Relaxed point defects in Mg7Ru2Rb3F27N6H24 (R-3)

Each is one defect in a periodic cell, named by the atoms that it adds and removes. Nearby atoms may have rearranged, and its site needn't be the most stable one. Unless it was free, the lattice is the bulk crystal's, which may come from another functional.

One interstitial Mg atom (F27H24Mg8N6Rb3Ru2, charge +2), loosely relaxed in r2SCAN:
70
Lattice="-4.9953 2.8841 7.0682 -4.9953 -2.8841 -7.0682 0 -5.7681 7.0682" pbc="T T T"
Rb -4.958 -2.906 -3.555
F -4.994 -5.78 -3.462
H -6.545 -4.771 -1.386
F -6.675 -2.944 -1.261
H -2.57 -2.487 -1.264
H -6.496 -1.051 -1.279
F -4.189 -4.519 -1.171
F -4.074 -1.475 -1.243
Mg -5.085 -5.825 -0.096
Ru -4.957 -2.865 -0.007
H -8.459 -2.338 0.269
H -2.756 -0.217 0.324
H -7.508 -3.526 0.951
H -4.267 -0.509 1.015
F -5.742 -7.142 1.092
F -5.81 -4.525 1.137
N -8.311 -2.918 1.106
N -3.35 -0.065 1.148
F -8.305 0.045 1.125
H -3.061 -4.685 1.231
F -3.241 -3.007 1.222
F -0.797 -1.492 1.182
F -5.816 -1.404 1.195
N -3.036 -5.723 1.323
H -8.119 -2.316 1.916
H -3.776 -6.063 1.964
H -2.912 -0.472 1.982
Mg -1.599 -2.848 2.419
Mg -6.678 -0.006 2.388
Mg -6.66 -5.864 2.501
F -4.894 -5.823 3.414
F -7.518 -1.505 3.438
Rb -4.992 -2.916 3.496
F -2.513 -1.407 3.485
F -7.465 1.43 3.543
F -2.479 1.396 3.531
F -7.456 -4.416 3.568
F -2.419 -4.305 3.61
F -5.053 -0.003 3.575
Mg -8.273 -2.931 4.548
Mg -3.378 0.044 4.626
Mg -3.264 -5.803 4.69
H -1.94 -3.468 5.042
H -7.085 -5.399 5.132
H -6.073 0.1 5.081
H -3.054 -2.334 5.605
F -4.216 -4.45 5.832
N -2.102 -2.76 5.782
F -4.227 -1.402 5.78
N -6.621 -5.815 5.943
F -1.642 -5.768 5.946
F -6.804 -2.913 5.905
N -6.652 -0.059 5.916
F -4.093 1.418 5.9
F -9.223 -4.27 5.956
H -6.761 -1.07 6.043
H -5.705 -5.359 6.061
H -2.282 -3.134 6.737
H -6.195 0.335 6.745
H -7.2 -5.689 6.785
Ru -5.016 -2.917 7.079
Mg -4.978 2.72 7.07
H -7.925 -3.318 7.483
F -3.192 -2.981 8.231
H -3.486 -4.827 8.344
H -4.163 -0.599 8.331
F -5.817 -4.363 8.352
F -5.739 -1.386 8.352
H -7.149 -3.1 8.846
Rb -4.965 -2.909 10.641

One interstitial Mg atom (F27H24Mg8N6Rb3Ru2, charge +1, atomic moments summing to 1 μB), loosely relaxed in r2SCAN:
70
Lattice="-4.9953 2.8841 7.0682 -4.9953 -2.8841 -7.0682 0 -5.7681 7.0682" pbc="T T T"
Rb -4.947 -2.901 -3.509
F -3.912 -1.371 -1.402
H -6.585 -4.703 -1.267
F -4.127 -4.514 -1.263
F -6.766 -2.965 -1.297
H -2.601 -2.402 -1.258
H -6.418 -1.105 -1.215
Mg -5.087 -5.644 0.006
Ru -4.969 -2.915 -0.016
H -8.432 -2.341 0.268
H -2.772 -0.284 0.271
H -7.443 -3.49 0.986
H -4.267 -0.62 0.955
F -5.707 -7.15 1.096
N -8.287 -2.919 1.105
N -3.368 -0.138 1.094
F -8.294 0.047 1.124
H -3.066 -4.636 1.249
F -3.166 -3.017 1.246
F -0.773 -1.463 1.18
F -5.865 -1.411 1.242
N -3.033 -5.686 1.301
F -6.073 -4.654 1.328
H -3.777 -6.061 1.918
H -8.147 -2.306 1.917
H -2.924 -0.526 1.933
Mg -1.573 -2.835 2.407
Mg -6.675 -0.017 2.377
Mg -6.706 -5.937 2.557
F -4.893 -5.831 3.407
Rb -5.015 -2.939 3.436
F -7.525 -1.515 3.443
F -2.523 -1.422 3.474
F -2.513 1.334 3.541
F -2.389 -4.271 3.598
F -9.967 -2.908 3.568
F -5.064 -0.004 3.573
F -7.493 -4.488 3.673
Mg -3.22 -5.741 4.627
Mg -8.286 -2.944 4.578
Mg -3.409 0.015 4.639
H -1.846 -3.424 5.115
H -6.106 0.139 5.08
H -7.054 -5.473 5.159
H -3.052 -2.364 5.593
F -4.22 -4.411 5.79
N -2.101 -2.733 5.837
F -4.27 -1.415 5.759
F -1.596 -5.703 5.916
F -6.784 -2.892 5.888
N -6.688 -0.011 5.911
F -4.111 1.444 5.899
N -6.565 -5.864 5.97
F -9.254 -4.172 6.018
H -6.824 -1.021 6.021
H -5.652 -5.393 6.054
H -6.212 0.357 6.74
H -7.131 -5.723 6.817
H -2.302 -3.128 6.78
Ru -5.034 -2.928 7.061
Mg -4.97 2.788 7.076
H -7.92 -3.241 7.441
H -3.529 -4.901 8.283
F -5.814 -4.379 8.328
F -3.279 -3.101 8.255
F -5.718 -1.397 8.349
H -4.123 -0.626 8.309
H -7.158 -3.085 8.833
F -7.417 -4.293 10.527
Rb -4.96 -2.912 10.643

One interstitial H atom (F27H25Mg7N6Rb3Ru2, charge +1), loosely relaxed in r2SCAN:
70
Lattice="-4.9953 2.8841 7.0682 -4.9953 -2.8841 -7.0682 0 -5.7681 7.0682" pbc="T T T"
Rb -5.008 -2.863 -3.629
F -7.472 -1.465 -3.485
F -2.506 -1.484 -3.497
H -5.926 -5.189 -1.393
F -4.271 -4.263 -1.4
H -2.545 -2.527 -1.313
H -6.57 -0.98 -1.34
F -6.621 -2.881 -1.166
F -4.112 -1.588 -1.162
Ru -5 -2.95 0.032
H -3.638 -6.223 0.318
H -8.573 -2.289 0.299
H -2.73 -0.176 0.348
H -4.403 -4.255 0.505
H -7.64 -3.481 1.046
H -4.246 -0.398 1.036
F -5.836 -7.152 1.139
H -2.843 -4.912 1.073
N -8.46 -2.874 1.135
F -8.289 -0.006 1.146
N -3.19 -5.868 1.178
F -3.304 -2.778 1.219
F -5.752 -1.5 1.211
F -0.832 -1.446 1.15
N -3.321 0.018 1.165
F -6.124 -4.212 1.254
H -3.829 -5.929 1.983
H -8.337 -2.281 1.961
H -2.9 -0.394 2.005
Mg -6.675 -5.827 2.43
Mg -1.647 -2.821 2.421
Mg -6.708 -0.045 2.434
F -4.92 -5.784 3.452
F -0.017 -2.89 3.533
F -7.539 -1.517 3.461
F -2.506 -1.382 3.516
F -7.492 -4.413 3.627
F -2.481 -4.295 3.58
Rb -4.999 -2.901 3.612
F -5.048 -0.017 3.591
Mg -8.368 -2.93 4.646
Mg -3.275 -5.794 4.678
Mg -3.356 0.026 4.688
H -7.104 -5.292 5.119
H -1.901 -3.53 5.11
H -6.02 0.151 5.099
F -1.686 -5.814 5.915
N -6.656 -5.749 5.923
F -4.186 -4.477 5.874
F -9.187 -4.253 5.943
N -1.728 -2.903 5.904
F -6.773 -2.816 5.864
F -4.083 -1.415 5.877
N -6.611 -0.036 5.917
F -4.114 1.453 5.909
H -6.667 -1.055 6.043
H -5.73 -5.322 6.061
H -2.569 -2.331 6.055
H -1.51 -3.453 6.746
H -7.238 -5.632 6.764
H -6.21 0.411 6.751
Mg -0.004 -5.752 7.058
Ru -5.018 -2.911 7.087
H -3.409 -4.732 8.338
F -5.892 -4.411 8.332
F -3.31 -2.974 8.344
F -5.876 -1.386 8.312
H -4.308 -0.564 8.307
H -7.35 -3.566 8.407
Rb -5.007 -2.893 10.625

One interstitial H atom (F27H25Mg7N6Rb3Ru2, charge -1), loosely relaxed in r2SCAN:
70
Lattice="-4.9953 2.8841 7.0682 -4.9953 -2.8841 -7.0682 0 -5.7681 7.0682" pbc="T T T"
Rb -4.943 -2.908 -3.533
F -3.949 -4.323 -1.418
F -3.984 -1.256 -1.403
F -6.669 -2.832 -1.312
H -2.558 -2.401 -1.302
H -6.514 -1.095 -1.206
H -5.99 -4.78 -0.489
Ru -4.822 -2.908 -0.15
Mg -9.979 -0.005 0.001
H -8.406 -2.305 0.204
H -2.794 -0.286 0.249
H -3.736 -6.205 0.302
H -5.225 -4.136 0.692
H -3.27 -4.727 0.961
H -4.267 -0.591 0.998
N -3.321 -5.742 1.124
F -3.098 -2.905 1.114
N -8.422 -2.845 1.069
N -3.354 -0.12 1.09
F -5.87 -7.286 1.208
H -7.591 -3.484 1.178
F -0.778 -1.466 1.156
F -5.775 -1.4 1.184
F -8.312 0.003 1.151
F -6.626 -4.358 1.773
H -3.915 -5.906 1.948
H -8.393 -2.204 1.864
H -2.876 -0.506 1.91
Mg -1.611 -2.877 2.375
Mg -6.681 -0.064 2.358
Mg -6.746 -6.013 2.52
F -4.934 -5.834 3.418
Rb -5.004 -2.955 3.411
F -7.516 -1.563 3.388
F -2.451 -4.299 3.481
F -2.494 -1.449 3.464
F -0.026 -2.928 3.58
F -5.045 -0.045 3.577
F -2.539 1.276 3.554
F -7.635 -4.626 3.931
Mg -3.215 -5.698 4.585
Mg -8.328 -2.969 4.674
Mg -3.345 -0.054 4.684
H -6.057 0.174 5.053
H -7.063 -5.402 5.185
H -1.187 -2.928 5.22
F -4.157 -4.375 5.758
F -6.673 -2.805 5.772
F -4.092 -1.467 5.815
F -1.614 -5.746 5.882
N -6.643 0.014 5.879
F -4.141 1.444 5.866
N -6.573 -5.843 5.985
F -9.216 -4.257 6.009
H -6.79 -0.997 5.981
H -5.631 -5.445 6.051
N -1.563 -2.693 6.141
H -2.544 -2.399 6.062
H -6.191 0.396 6.716
H -7.099 -5.658 6.843
H -1.488 -3.501 6.767
Ru -5.002 -2.937 7.047
H -4.29 -0.511 8.166
H -3.477 -4.87 8.272
F -5.916 -4.376 8.292
H -7.384 -3.256 8.349
F -5.772 -1.423 8.316
F -3.402 -3.216 8.371
F -7.444 -4.346 10.539
Rb -5.034 -2.932 10.612

F in place of one N atom (F28H24Mg7N5Rb3Ru2, charge +2), relaxed in r2SCAN:
69
Lattice="-4.9953 2.8841 7.0682 -4.9953 -2.8841 -7.0682 0 -5.7681 7.0682" pbc="T T T"
Rb -5.013 -2.894 -3.513
F -6.701 -2.748 -1.257
H -2.584 -2.47 -1.278
F -4.083 -1.434 -1.269
H -6.537 -1.015 -1.292
H -5.851 -5.162 -1.241
F -4.212 -4.404 -1.231
H -3.857 -6.454 -0.035
Ru -5.036 -2.894 -0.032
Mg -0.044 -0.121 0.155
H -8.44 -2.313 0.274
H -2.767 -0.192 0.337
H -7.463 -3.471 1.003
H -4.287 -0.477 1.018
H -3.223 -4.358 1.118
N -8.311 -2.9 1.107
N -3.37 -0.021 1.149
F -5.858 -7.228 1.174
F -3.325 -5.758 1.171
F -5.939 -4.362 1.203
F -3.258 -3.352 1.192
F -0.868 -1.541 1.219
F -5.821 -1.298 1.193
F -8.333 0.021 1.193
H -8.202 -2.307 1.935
H -2.929 -0.404 1.996
H -4.153 -5.856 2.335
Mg -6.759 -5.816 2.296
Mg -1.529 -2.884 2.509
Mg -6.753 -0.039 2.45
F -4.724 -5.781 3.154
F -2.524 -1.413 3.437
F -7.463 -7.187 3.522
F -2.481 -7.188 3.545
Rb -4.996 -2.839 3.531
F -7.538 -1.475 3.462
F -5.053 0.065 3.544
F -7.456 -4.403 3.625
F -2.421 -4.302 3.614
F -9.935 -2.942 3.621
Mg -8.279 -2.828 4.616
Mg -3.348 0.069 4.654
Mg -3.135 -5.772 4.774
H -7.068 -5.342 5.089
H -1.832 -3.436 5.096
H -6.063 0.213 5.101
F -4.209 -4.415 5.775
F -6.743 -2.779 5.811
F -4.04 -1.415 5.822
N -6.631 -5.768 5.917
N -1.694 -2.863 5.934
N -6.65 -0.008 5.913
F -4.136 1.497 5.934
F -1.589 -5.775 5.977
H -5.706 -5.335 6.049
H -2.526 -2.268 6.048
H -6.733 -1.031 5.988
F -9.07 -4.117 6.237
H -7.224 -5.641 6.745
H -1.569 -3.471 6.751
H -6.218 0.369 6.765
Ru -5.021 -2.834 7.001
H -3.477 -4.771 8.311
F -6.264 -4.092 8.292
H -7.127 -3.553 8.331
F -3.366 -2.967 8.284
F -5.795 -1.379 8.32
H -4.139 -0.62 8.28
Rb -4.958 -2.887 10.654

F in place of one N atom (F28H24Mg7N5Rb3Ru2, charge +1, atomic moments summing to 1 μB), loosely relaxed in r2SCAN:
69
Lattice="-4.9953 2.8841 7.0682 -4.9953 -2.8841 -7.0682 0 -5.7681 7.0682" pbc="T T T"
Rb -5.033 -2.898 -3.463
F -2.489 -1.427 -3.494
F -6.824 -2.722 -1.373
F -4.062 -1.388 -1.299
H -6.552 -1.057 -1.275
H -5.862 -5.077 -1.196
F -4.162 -4.43 -1.225
H -2.61 -2.517 -1.219
H -3.876 -6.455 -0.043
Ru -5.021 -2.85 -0.004
H -8.406 -2.324 0.217
Mg -0.058 -0.113 0.162
H -2.797 -0.197 0.309
H -7.401 -3.443 0.957
H -4.306 -0.491 1.005
N -8.273 -2.904 1.054
N -3.39 -0.025 1.126
F -5.861 -7.234 1.187
F -3.349 -5.8 1.181
H -3.145 -4.385 1.175
F -0.849 -1.548 1.217
F -5.86 -1.217 1.219
F -8.379 0.005 1.222
F -5.924 -4.373 1.263
F -3.087 -3.407 1.31
H -8.193 -2.308 1.882
H -2.937 -0.414 1.965
H -4.171 -5.864 2.329
Mg -6.752 -5.804 2.296
Mg -1.501 -2.9 2.504
Mg -6.784 -0.03 2.463
F -4.724 -5.791 3.163
F -2.527 -1.416 3.376
Rb -4.986 -2.832 3.496
F -7.544 -1.48 3.464
F -5.084 0.09 3.538
F -7.465 -4.409 3.642
F -9.925 -2.935 3.63
F -2.369 -4.306 3.661
Mg -8.275 -2.825 4.628
Mg -3.388 0.095 4.599
Mg -3.125 -5.765 4.776
H -7.07 -5.369 5.106
H -1.811 -3.371 5.108
H -6.092 0.199 5.127
F -4.214 -4.425 5.717
F -4.048 -1.356 5.735
F -6.745 -2.817 5.799
N -6.631 -5.799 5.929
N -1.706 -2.786 5.944
N -6.663 -0.039 5.946
F -4.18 1.544 5.912
F -1.587 -5.751 5.984
H -2.548 -2.193 6.02
H -6.724 -1.064 6.017
H -5.705 -5.368 6.056
F -9.088 -4.135 6.242
H -7.214 -5.663 6.759
H -1.611 -3.39 6.766
H -6.22 0.34 6.79
Ru -4.996 -2.859 6.992
H -4.087 -0.649 8.218
H -3.497 -4.774 8.288
F -3.33 -2.974 8.276
F -6.309 -4.154 8.354
H -7.153 -3.605 8.356
F -5.699 -1.391 8.365
F -2.503 -4.286 10.541
Rb -4.958 -2.877 10.633

F in place of one Rb atom (F28H24Mg7N6Rb2Ru2, charge -2), loosely relaxed in r2SCAN:
69
Lattice="-4.9953 2.8841 7.0682 -4.9953 -2.8841 -7.0682 0 -5.7681 7.0682" pbc="T T T"
F -4.828 -2.701 -3.616
H -5.874 -5.323 -1.372
H -6.505 -1.102 -1.378
F -6.835 -2.864 -1.258
F -4.26 -4.515 -1.225
H -2.697 -2.584 -1.166
F -4.107 -1.516 -1.176
Ru -5.09 -2.966 -0.047
H -8.437 -2.31 0.34
H -2.763 -0.242 0.321
H -3.76 -5.98 0.363
H -4.306 -0.545 0.933
F -5.885 -7.194 1.035
H -7.578 -3.596 0.991
F -8.255 -0.003 1.021
N -8.368 -2.952 1.134
F -3.411 -3.022 1.12
F -0.73 -1.352 1.117
N -3.403 -0.089 1.115
N -3.288 -5.68 1.219
H -3.171 -4.639 1.218
F -6.02 -4.43 1.195
F -5.868 -1.399 1.206
H -3.86 -5.951 2.03
H -8.168 -2.417 1.987
H -3.022 -0.497 1.974
Mg -6.622 -5.935 2.387
Mg -6.807 -0.042 2.406
Mg -0.726 -1.298 2.996
F -4.983 -5.755 3.45
Rb -4.877 -2.936 3.47
F -7.466 -1.596 3.452
F -2.54 -1.249 3.51
F -7.473 -4.431 3.584
F -9.877 -2.864 3.571
F -5.099 -0.016 3.587
F -7.389 1.406 3.556
F -2.548 -4.476 3.778
Mg -3.379 -5.975 4.656
Mg -8.29 -2.94 4.684
Mg -3.43 0.094 4.672
H -7.104 -5.442 5.045
H -1.973 -3.562 4.983
H -6.18 0.206 5.187
N -1.762 -2.953 5.812
F -6.711 -2.868 5.823
F -4.116 -1.45 5.792
N -6.637 -5.863 5.855
F -4.245 -4.583 5.857
F -9.149 -4.332 5.866
H -2.537 -2.289 5.928
F -4.198 1.46 5.881
F -1.698 -5.882 5.965
H -5.719 -5.407 5.971
N -6.731 -0.054 6.01
H -6.735 -1.075 6.102
H -7.211 -5.739 6.703
H -1.664 -3.52 6.664
H -6.333 0.353 6.866
Mg -9.97 -5.716 7.038
Ru -4.979 -2.966 7.027
F -5.658 -1.439 8.183
H -3.534 -4.846 8.304
F -5.908 -4.383 8.305
H -7.372 -3.265 8.336
F -3.293 -3.045 8.293
H -4.274 -0.591 8.283
F -2.633 -4.307 10.576
Rb -5.083 -2.791 10.55

F in place of one Mg atom (F28H24Mg6N6Rb3Ru2, charge -3), loosely relaxed in r2SCAN:
69
Lattice="-4.9953 2.8841 7.0682 -4.9953 -2.8841 -7.0682 0 -5.7681 7.0682" pbc="T T T"
Rb -4.988 -2.91 -3.799
F -2.524 -1.48 -3.54
H -5.851 -5.37 -1.506
F -4.226 -4.323 -1.372
F -6.56 -2.946 -1.449
F -4.197 -1.488 -1.359
H -6.795 -0.964 -1.418
H -2.423 -2.352 -1.04
H -6.258 -6.137 -0.062
Ru -5.015 -2.905 -0.062
H -7.259 -0.09 -0.067
N -3.418 -5.929 0.992
H -3.367 -4.905 0.975
H -7.626 -3.248 1.039
N -8.484 -2.691 0.965
H -3.975 -0.57 0.981
N -3.062 -0.106 0.98
F -3.365 -3.08 1.243
F -5.684 -1.366 1.233
F -5.885 -6.873 1.312
F -6.046 -4.232 1.254
H -2.297 -0.767 1.29
F -8.025 -0.051 1.319
H -4.288 -6.237 1.453
H -8.371 -1.798 1.462
F -1.095 -1.684 1.582
Mg -6.814 -5.71 2.447
Mg -1.749 -3.098 2.522
Mg -6.55 0 2.467
F -2.711 -4.502 3.37
F -2.516 1.314 3.391
F -7.549 -4.288 3.52
Rb -5.058 -2.919 3.52
F -7.449 -1.445 3.48
F -4.934 -0.102 3.524
F -5.189 -5.774 3.552
F -0.044 -2.982 3.601
F -2.578 -1.72 3.631
Mg -3.546 -5.846 4.525
Mg -3.231 -0.193 4.534
Mg -8.297 -2.782 4.595
H -6.073 0.107 5.198
H -7.523 -5.218 5.529
F -2.135 -5.454 5.624
H -1.81 -3.906 5.623
F -3.773 1.133 5.665
F -4.441 -4.448 5.781
F -8.935 -4.108 5.758
F -6.681 -2.777 5.78
F -4.048 -1.541 5.825
N -6.844 -5.791 6.043
H -5.926 -5.33 6.044
N -1.597 -2.984 6.057
H -2.446 -2.413 6.101
N -6.41 0.433 6.097
H -5.676 1.745 6.616
H -6.227 -0.311 6.761
F -5.214 2.581 6.913
H -3.667 0.491 7.032
H -2.786 -5.59 7.085
H -8.503 -3.449 7.095
Ru -5.042 -2.909 7.086
F -5.851 -4.289 8.446
F -3.409 -2.928 8.399
F -5.774 -1.471 8.429
H -4.29 -0.333 8.393
H -7.586 -3.435 8.515
H -3.084 -5.055 8.657
Rb -5.024 -2.955 10.963

F in place of one Ru atom (F28H24Mg7N6Rb3Ru, charge -3), loosely relaxed in r2SCAN:
69
Lattice="-4.9953 2.8841 7.0682 -4.9953 -2.8841 -7.0682 0 -5.7681 7.0682" pbc="T T T"
Rb -5.061 -2.84 -3.13
F -7.167 -3.088 -1.387
F -3.674 -1.2 -1.387
F -4.088 -4.659 -1.289
H -2.612 -2.267 -1.166
H -5.544 -5.319 -1.13
N -6.417 -0.435 -0.999
H -5.686 -1.723 -0.483
H -7.101 -0.171 -0.297
F -5.202 -2.551 -0.183
Mg -5.009 -8.603 -0.004
H -7.849 -2.68 0.065
H -3.449 -0.583 0.092
H -3.806 -5.624 0.168
N -3.616 -0.174 1.031
N -3.384 -5.543 1.099
N -8.039 -2.917 1.057
F -5.904 -7.3 1.25
H -3.227 -4.504 1.225
F -0.758 -1.409 1.165
F -6.004 -4.575 1.329
H -7.251 -3.569 1.289
F -3.036 -2.977 1.296
H -4.59 -0.489 1.282
F -8.454 0.101 1.262
H -8.007 -2.087 1.646
F -5.979 -1.116 1.573
H -2.958 -0.552 1.715
H -4.025 -5.888 1.815
Mg -6.693 -5.911 2.429
Mg -1.532 -2.758 2.378
Mg -6.893 0.199 2.457
Rb -5.013 -2.903 3.26
F -2.52 -6.942 3.419
F -2.566 -1.322 3.354
F -4.955 -5.792 3.487
F -7.503 -4.415 3.516
F -9.932 -2.864 3.488
F -2.627 1.421 3.514
F -2.376 -4.124 3.595
F -7.633 -1.365 3.552
F -5.25 0.196 3.63
Mg -3.211 -5.547 4.599
Mg -8.281 -3.017 4.615
Mg -3.603 0.047 4.571
H -6.201 0.033 5.147
H -6.929 -6.319 5.202
H -1.811 -3.274 5.171
F -4.353 -1.464 5.605
F -4.193 -4.275 5.698
F -6.672 -2.859 5.721
F -1.572 -5.526 5.826
F -9.098 -4.395 5.864
F -4.307 1.473 5.853
H -5.789 -5.414 5.953
N -1.557 -2.703 5.977
H -2.054 -1.792 5.963
N -6.787 -0.036 5.982
H -7.121 -0.995 6.075
H -1.738 -3.216 6.837
H -6.237 0.23 6.799
Ru -5.025 -2.857 6.999
H -3.55 -4.921 8.076
H -7.497 -3.18 8.201
H -3.95 -0.502 8.214
F -5.971 -4.198 8.323
F -3.34 -3.045 8.275
F -5.647 -1.315 8.304
Rb -5 -2.804 10.582

F in place of one H atom (F28H23Mg7N6Rb3Ru2, charge -2), relaxed in r2SCAN:
69
Lattice="-4.9953 2.8841 7.0682 -4.9953 -2.8841 -7.0682 0 -5.7681 7.0682" pbc="T T T"
Rb -4.978 -3.008 -3.622
F -4.33 -4.287 -1.395
H -5.849 -5.183 -1.262
F -6.702 -2.782 -1.263
H -2.551 -2.432 -1.224
F -3.881 -1.511 -1.164
H -6.593 -0.923 -1.126
Ru -4.995 -2.853 -0.018
Mg -0.044 -0.049 -0.026
H -2.785 -0.14 0.179
N -3.203 -5.809 0.354
H -8.449 -2.301 0.403
H -3.155 -4.853 0.703
H -4 -6.182 0.859
H -4.249 -0.346 0.987
F -6.123 -4.281 1.085
H -7.489 -3.515 1.092
N -3.298 0.027 1.064
F -5.821 -7.251 1.176
N -8.317 -2.901 1.223
F -3.224 -2.883 1.202
F -0.797 -1.511 1.162
F -5.793 -1.305 1.222
F -8.356 -0.021 1.161
H -2.831 -0.445 1.841
H -8.167 -2.336 2.071
Mg -1.623 -2.91 2.403
Mg -6.719 0.035 2.378
Mg -6.361 -5.802 2.549
F -4.406 -5.208 2.629
Rb -4.955 -2.787 3.414
F -2.635 1.377 3.419
F -2.527 -7.216 3.479
F -7.501 -1.438 3.459
F -2.485 -1.398 3.457
F -9.942 -2.928 3.555
F -5.066 0.028 3.601
F -7.408 -4.408 3.677
F -2.319 -4.239 3.692
F -5.455 -6.387 4.226
Mg -3.563 -5.772 4.358
Mg -3.319 0.052 4.653
Mg -8.347 -3.009 5.033
H -6.07 0.159 5.078
H -7.153 -5.334 5.189
H -1.792 -3.551 5.162
F -6.449 -2.767 5.602
F -9.308 -4.558 5.743
F -4.172 -4.416 5.744
F -4.015 -1.417 5.809
F -1.673 -5.854 5.938
N -6.629 -0.03 5.916
F -4.146 1.37 5.94
N -1.656 -2.92 5.967
H -6.723 -1.048 5.999
N -6.761 -5.689 6.069
H -2.502 -2.353 6.087
H -5.854 -5.232 6.193
H -6.152 0.343 6.741
H -1.482 -3.459 6.822
H -7.382 -5.524 6.865
Ru -4.908 -2.899 7.025
H -7.395 -3.384 7.84
H -3.32 -4.729 8.325
F -5.795 -4.374 8.292
F -3.259 -2.981 8.337
F -5.725 -1.388 8.293
H -4.164 -0.588 8.406
Rb -5.005 -2.912 10.554

N in place of one F atom (F26H24Mg7N7Rb3Ru2, charge -2), loosely relaxed in r2SCAN:
69
Lattice="-4.9953 2.8841 7.0682 -4.9953 -2.8841 -7.0682 0 -5.7681 7.0682" pbc="T T T"
Rb -4.992 -2.859 -3.582
H -5.985 -5.03 -1.26
F -4.124 -4.319 -1.295
F -6.691 -2.767 -1.259
H -2.596 -2.481 -1.255
F -4.062 -1.444 -1.27
H -6.528 -0.976 -1.293
Ru -4.971 -2.869 0
H -3.393 -5.938 0.216
H -2.694 -0.096 0.247
H -6.181 -6.693 0.325
H -8.45 -2.316 0.305
H -7.451 -3.482 1.034
H -4.198 -0.369 0.97
N -8.302 -2.907 1.131
F -0.783 -1.545 1.119
F -8.232 -0.093 1.113
N -3.277 0.065 1.08
N -5.8 -7.179 1.157
N -3.305 -5.735 1.202
F -3.264 -2.796 1.243
F -5.763 -1.343 1.239
H -4.882 -6.712 1.29
H -3.37 -4.73 1.293
F -5.947 -4.211 1.298
H -2.816 -0.339 1.901
H -8.189 -2.31 1.957
Mg -6.637 -5.796 2.424
Mg -1.643 -2.839 2.39
Mg -6.696 0.016 2.37
F -7.527 -1.486 3.448
F -2.519 -1.321 3.42
F -2.475 -4.292 3.524
F -9.98 -2.864 3.493
Rb -4.973 -2.882 3.536
F -7.503 -4.341 3.559
F -5.062 0.009 3.6
F -7.471 1.385 3.561
F -5.059 -5.732 3.687
Mg -3.297 -5.768 4.606
Mg -8.385 -2.916 4.676
Mg -3.349 0.034 4.684
H -7.117 -5.32 5.13
H -1.789 -3.366 5.068
H -6.096 0.107 5.116
F -1.683 -5.902 5.837
F -9.085 -4.41 5.772
F -4.183 -4.415 5.85
F -6.689 -2.845 5.753
F -4.211 -1.342 5.828
N -6.632 -5.735 5.93
N -1.699 -2.856 5.935
N -6.677 -0.043 5.947
F -4.147 1.419 5.916
H -5.708 -5.294 6.008
H -2.581 -2.388 6.1
H -6.793 -1.053 6.086
H -7.191 -5.593 6.782
H -6.224 0.385 6.766
Mg -9.977 -5.755 7.034
Ru -5.011 -2.875 7.065
H -3.364 -4.687 8.275
F -5.791 -4.384 8.323
F -5.757 -1.355 8.329
H -4.132 -0.62 8.319
F -3.385 -2.894 8.393
H -7.357 -3.115 8.52
Rb -5.029 -2.886 10.617
F -2.579 -4.281 10.68

N in place of one Rb atom (F27H24Mg7N7Rb2Ru2, charge +2), loosely relaxed in r2SCAN:
69
Lattice="-4.9953 2.8841 7.0682 -4.9953 -2.8841 -7.0682 0 -5.7681 7.0682" pbc="T T T"
Rb -4.999 -2.883 -3.596
H -5.813 -5.235 -1.359
H -2.551 -2.421 -1.359
H -6.626 -1.007 -1.349
F -4.199 -4.297 -1.165
F -6.616 -2.866 -1.161
F -4.167 -1.496 -1.164
Ru -4.989 -2.889 0.031
H -3.764 -6.203 0.336
H -8.489 -2.29 0.33
H -2.729 -0.166 0.337
F -5.87 -7.158 1.135
H -3.231 -4.782 1.088
H -7.511 -3.446 1.087
F -0.852 -1.503 1.137
H -4.227 -0.414 1.082
F -8.257 0.01 1.136
N -3.349 -5.793 1.185
F -5.806 -4.217 1.234
N -8.339 -2.855 1.179
F -3.411 -2.925 1.219
F -5.736 -1.53 1.24
N -3.295 -0.009 1.183
H -3.957 -5.959 1.997
H -8.199 -2.243 1.993
H -2.85 -0.449 1.999
Mg -6.594 -5.795 2.456
Mg -1.68 -2.817 2.454
Mg -6.714 -0.042 2.456
F -4.926 -5.821 3.505
F -7.505 -4.413 3.545
F -2.417 -4.291 3.549
N -5.12 -2.834 3.53
F -7.574 -1.475 3.507
F -2.487 -1.358 3.506
F -5.066 0.051 3.547
Mg -3.278 -5.719 4.599
Mg -8.316 -2.955 4.595
Mg -3.396 0.02 4.597
H -7.129 -5.332 5.052
H -1.816 -3.515 5.051
H -6.035 0.197 5.057
F -4.238 -4.274 5.837
F -6.537 -2.852 5.807
F -4.181 -1.55 5.827
N -6.69 -5.767 5.873
F -1.728 -5.781 5.92
F -9.129 -4.262 5.92
N -1.655 -2.914 5.871
N -6.636 0.027 5.872
F -4.118 1.389 5.918
H -5.755 -5.367 5.974
H -2.47 -2.307 5.974
H -6.746 -0.983 5.973
H -7.259 -5.599 6.715
H -1.51 -3.488 6.714
H -6.22 0.441 6.719
Ru -4.993 -2.891 7.014
F -5.82 -4.282 8.218
F -3.382 -2.906 8.222
F -5.787 -1.477 8.213
H -3.368 -4.772 8.416
H -7.439 -3.352 8.422
H -4.172 -0.548 8.407
F -7.494 -4.325 10.596
F -2.5 -4.327 10.595
F -4.994 -0.001 10.593
Rb -4.998 -2.884 10.66
Mg -4.994 -2.884 14.13
